Relaxed structures from a DFT study of the aqueous equilibrium [Co(H2O)6]²⁺ + C2H2N3⁻ ⇌ [Co(C2H2N3)(H2O)5]⁺ + H2O; ligand, in any protonation state: 1,2,3-triazole

They can include metastable forms and fragments. Learned potentials proposed many of the starting structures.

A dissolved species (2 C, 1 Co, 12 H, 3 N and 5 O atoms, charge +1, quartet), relaxed in B3LYP-D4 in a continuum of water:
23
pbc="F F F"
Co 0.634 0.306 0.585
C -2.621 -1.095 -1.536
C -1.605 -1.413 -2.443
N -0.44 -1.009 -1.901
N -0.739 -0.475 -0.722
N -2.043 -0.51 -0.47
H -3.697 -1.252 -1.597
H -1.654 -1.893 -3.419
O -1.082 0.788 1.808
O 0.846 -1.569 1.613
O 2.061 -0.373 -0.89
O 1.968 1.126 2.02
O 0.759 2.248 -0.324
H -1.271 1.728 1.953
H -1.803 0.449 1.225
H 0.484 -2.328 1.126
H 0.432 -1.606 2.49
H 1.447 -0.7 -1.591
H 2.595 0.322 -1.307
H 2.807 1.466 1.67
H 2.214 0.53 2.746
H 0.342 2.968 0.176
H 0.367 2.291 -1.211

A dissolved species (2 C, 1 Co, 10 H, 3 N and 4 O atoms, charge +1, quartet), relaxed in B3LYP-D4 in a continuum of water:
20
pbc="F F F"
Co 0.754 -0.603 0.226
C -2.132 2.101 -0.822
C -2.842 0.896 -0.93
N -1.999 -0.1 -0.616
N -0.83 0.475 -0.332
N -0.879 1.8 -0.446
H -2.455 3.126 -0.991
H -3.878 0.712 -1.207
O -0.411 -2.333 -0.075
O 2.268 -1.049 -1.069
O 1.692 1.38 0.467
O 1.287 -0.916 2.174
H -1.292 -1.939 -0.276
H 3.12 -0.588 -0.991
H 0.962 1.95 0.128
H 0.676 -1.411 2.744
H -0.54 -2.931 0.68
H 2.452 1.555 -0.111
H 1.577 -0.143 2.686
H 2.471 -1.983 -1.242

A dissolved species (2 C, 1 Co, 12 H, 3 N and 5 O atoms, charge +1, quartet), relaxed in B3LYP-D4 in a continuum of water:
23
pbc="F F F"
Co 0.954 0.002 0.14
C -3.195 -0.187 -0.8
C -3.222 0.225 0.526
N -1.924 0.306 0.871
N -1.148 -0.028 -0.152
N -1.899 -0.33 -1.176
H -4.02 -0.381 -1.482
H -4.031 0.455 1.214
O 0.951 -0.301 -2.049
O 1.376 2.068 -0.456
O 3.097 -0.221 0.154
O 0.905 -2.166 0.4
O 0.566 0.496 2.001
H 1.498 -1.041 -2.358
H 1.273 -2.464 1.247
H 1.162 1.165 2.365
H 1.097 2.256 -1.367
H 3.566 0.628 0.114
H 3.466 -0.681 0.925
H 0.038 -0.528 -2.309
H 0.906 2.717 0.092
H -1.432 0.566 1.741
H 0.017 -2.555 0.361

A dissolved species (2 C, 1 Co, 12 H, 3 N and 5 O atoms, charge +1, quartet), relaxed in B3LYP-D4 in a continuum of water:
23
pbc="F F F"
Co -0.341 0.8 0.079
C 1.768 -2.623 -0.862
C 1.071 -3.085 0.259
N 0.3 -2.073 0.7
N 0.523 -1.048 -0.114
N 1.402 -1.343 -1.066
H 2.486 -3.129 -1.505
H 1.087 -4.057 0.749
O -1.155 2.759 0.215
O 0.763 1.304 -1.71
O 1.292 1.517 1.283
O -1.224 -0.068 1.853
O -2.11 0.31 -1.017
H -2.67 -0.373 -0.613
H 1.902 0.819 1.573
H -0.889 -0.994 1.777
H -0.59 3.419 0.65
H 1.209 0.439 -1.879
H 0.241 1.496 -2.505
H -2.192 -0.135 1.849
H 1.852 2.184 0.854
H -2.019 2.83 0.653
H -2.708 1.048 -1.221

A dissolved species with 12 outer waters (2 C, 1 Co, 36 H, 3 N and 17 O atoms, charge +1, quartet), relaxed in B3LYP-D4 in a continuum of water:
59
pbc="F F F"
Co -0.177 -0.062 -0.105
C 2.455 -3.1 -1.14
C 1.763 -3.823 -0.169
N 0.791 -3.02 0.309
N 0.882 -1.864 -0.339
N 1.88 -1.884 -1.217
H 3.303 -3.379 -1.762
H 1.906 -4.837 0.2
O -1.102 1.856 -0.142
O 1.048 0.652 -1.759
O 1.343 0.523 1.345
O -1.309 -0.596 1.618
O -1.725 -0.75 -1.414
H -2.411 -1.356 -1.023
H 1.384 -0.239 1.977
H -1.578 -1.54 1.699
H -0.497 2.635 -0.002
H 1.605 -0.157 -1.876
H 0.573 0.777 -2.619
H -2.1 -0.029 1.732
H 2.248 0.551 0.934
H -1.813 1.91 0.544
H -2.194 0 -1.852
O -2.448 1.634 -2.581
H -1.971 1.93 -1.775
H -1.738 1.477 -3.239
O 0.888 2.788 2.783
H 1.641 2.969 3.366
H 1.096 1.933 2.325
O 1.467 -1.732 2.909
H 0.762 -1.736 3.574
H 1.151 -2.34 2.211
O -0.406 -1.919 -3.553
H -0.903 -1.604 -2.761
H 0.481 -2.108 -3.207
O 3.772 0.499 0.133
H 3.585 -0.226 -0.487
H 3.616 1.318 -0.388
O -3.485 -2.463 -0.321
H -3.755 -3.158 -0.94
H -2.904 -2.91 0.34
O -1.649 -3.301 1.51
H -0.724 -3.333 1.129
H -1.67 -3.91 2.263
O -2.939 1.596 1.847
H -3.873 1.846 1.807
H -2.554 2.045 2.646
O -0.28 0.763 -4.138
H -0.312 -0.226 -4.16
H 0.179 1.043 -4.945
O -1.619 2.764 3.895
H -0.691 2.76 3.553
H -1.599 2.209 4.689
O 0.596 3.914 0.259
H 0.787 3.689 1.197
H 1.391 3.614 -0.237
O 2.691 2.725 -1.173
H 3.063 3.157 -1.956
H 2.077 2.026 -1.513
